Relaxed surfaces of CdIn2GeAs4 (I-42m)

Miller indices refer to the conventional cell with roughly a = 6.0 Å, c = 11.6 Å. A slab's termination, or an adsorbate's site, needn't be the most stable one. Unless it was free, the lattice is the bulk crystal's, which may come from another functional.

A (110) slab (12 As, 3 Cd, 3 Ge and 6 In atoms), relaxed in r2SCAN with the first 8 atoms held:
24
Lattice="7.2686 0 0 -2.2389 6.9152 0 0 0 25.1987" pbc="T T F"
Cd 0 0 11.465
As 2.464 1.012 11.465
Ge 2.515 3.458 11.465
As 4.826 4.259 11.465
As 1.384 4.28 13.473
In 3.634 0 13.603
In -1.119 3.458 13.603
As 6.138 0.822 13.733
As 2.426 0.639 6.959
As 5.169 4.41 6.959
Cd 2.889 3.185 7.621
Ge -1.892 6.663 7.697
As 6.106 0.845 9.19
In 3.591 0.002 9.268
In 6.134 3.499 9.268
As 1.373 4.288 9.484
As 2.304 0.857 15.732
As 4.924 4.459 15.732
Ge -2.238 6.914 15.763
Cd 2.398 3.542 15.882
In -0.715 3.32 17.427
In 1.651 6.573 17.427
As 6.293 0.71 17.883
As 1.516 4.184 18.35

A (102) slab (20 As, 5 Cd, 5 Ge and 10 In atoms), relaxed in r2SCAN:
40
Lattice="6.0464 0 0 0 16.8655 0 0 0 23.0403" pbc="T T F"
As 4.683 8.436 6.88
As 4.455 12.774 7.026
As 4.816 4.034 7.185
As 4.452 16.58 7.187
Cd 3.416 6.255 7.613
In 3.366 10.477 7.735
In 3.309 2.013 7.835
Ge 3.305 14.613 7.92
In 5.834 8.299 9.245
Ge 5.935 4.113 9.331
As 1.307 6.105 9.257
Cd 5.86 12.491 9.352
As 1.468 14.598 9.435
In 5.958 16.73 9.41
As 1.298 2.098 9.459
As 1.437 10.389 9.511
As 4.547 4.099 11.38
In 2.899 6.193 11.355
Cd 2.987 1.93 11.52
As 4.341 8.399 11.481
Ge 2.849 10.363 11.52
As 4.341 12.326 11.559
In 2.899 14.532 11.685
As 4.547 16.626 11.66
As 1.437 10.336 13.53
As 1.298 1.762 13.581
In 5.958 3.995 13.63
As 1.468 6.127 13.605
Cd 5.86 8.234 13.688
Ge 5.935 16.612 13.71
In 5.834 12.426 13.795
As 1.307 14.62 13.783
Ge 3.305 6.112 15.12
In 3.309 1.846 15.206
In 3.366 10.248 15.305
Cd 3.416 14.47 15.427
As 4.452 4.145 15.853
As 4.816 16.691 15.856
As 4.455 7.951 16.014
As 4.683 12.289 16.16

A (103) slab (32 As, 8 Cd, 8 Ge and 16 In atoms), relaxed in r2SCAN:
64
Lattice="6.0464 0 0 0 21.6157 0 0 0 27.534" pbc="T T F"
As 1.381 5.14 7.355
Ge 0.683 2.875 7.873
As 3.655 15.168 8.033
As 1.98 9.4 8.253
As 4.733 19.811 8.293
In 0.387 7.315 8.431
In 3.189 17.699 8.695
As 4.519 2.682 8.893
Cd 3.294 0.258 9.052
Cd 0.541 11.368 9.161
As 1.793 13.887 9.19
In 3.049 4.823 9.393
In 5.758 15.429 9.786
As 4.425 7.013 10.042
As 1.132 17.637 10.28
Ge 3.076 9.04 10.396
Ge 5.865 19.666 10.452
As 1.274 0.022 10.764
As 4.479 11.043 10.838
In 5.956 2.276 11.129
In 2.916 13.164 11.463
As 1.584 4.304 11.577
Cd 0.055 6.423 12.039
As 4.554 15.099 12.1
Cd 2.858 17.166 12.285
As 1.634 8.577 12.363
As 4.467 19.3 12.449
In 2.839 21.328 12.894
In 5.994 10.531 12.965
As 4.334 1.898 13.173
Ge 2.972 3.892 13.543
As 1.374 12.677 13.533
As 4.397 5.844 14.001
Ge 5.995 14.63 13.991
As 1.311 16.624 14.361
In 2.971 7.991 14.569
In 5.862 18.81 14.64
As 1.444 20.837 15.085
Cd 5.881 1.356 15.249
As 4.657 9.945 15.171
As 1.531 3.423 15.434
Cd 3.078 12.098 15.495
As 4.607 14.218 15.957
In 5.939 5.358 16.071
In 2.933 16.246 16.405
As 1.456 7.479 16.696
As 4.297 18.5 16.77
Ge 0.053 9.482 17.138
Ge 2.842 20.472 17.082
As 4.155 0.885 17.254
As 1.401 11.509 17.492
In 2.735 3.093 17.748
In 0.026 13.699 18.141
As 4.817 4.635 18.344
Cd 3.564 7.153 18.373
Cd 0.271 18.264 18.482
As 1.496 15.84 18.641
In 0.166 0.823 18.839
In 3.41 11.207 19.103
As 1.71 20.326 19.241
As 5.004 9.121 19.281
As 0.632 3.354 19.501
Ge 3.706 15.647 19.661
As 4.404 13.382 20.179

A (211) slab (16 As, 4 Cd, 4 Ge and 8 In atoms), relaxed in r2SCAN with the first 12 atoms held:
32
Lattice="7.2686 0 0 -0.276 11.2193 0 0 0 24.4552" pbc="T T F"
As 4.703 5.458 10.292
Cd 2.239 6.393 10.677
As 3.623 1.671 10.902
In 1.119 2.382 11.336
As 2.035 8.849 11.689
Ge 6.993 9.59 11.995
As 1.108 4.769 12.46
In 5.873 5.579 12.654
As 7.218 0.632 12.927
Cd 4.754 1.567 13.312
As 5.862 8.065 13.538
In 3.358 8.775 13.971
As 3.485 2.546 7.247
As 2.903 0.103 7.384
In 1.423 4.045 8
As 1.44 6.616 8.046
Cd 0.264 11.154 8.45
As 6.977 2.402 9.055
In 6.438 7.016 9.113
Ge 4.686 3.15 9.348
As 5.892 9.55 9.777
In 3.301 10.475 9.847
As 4.409 4.093 14.258
Ge 2.102 4.948 14.696
As 3.353 11.136 15.108
In 1.204 0.922 15.316
Cd 0.139 8.372 15.667
As 2.414 7.081 15.807
In 6.009 3.257 16.087
As 1.307 3.37 16.4
Ge 5.429 0.614 16.485
As 6.992 10.547 17.123
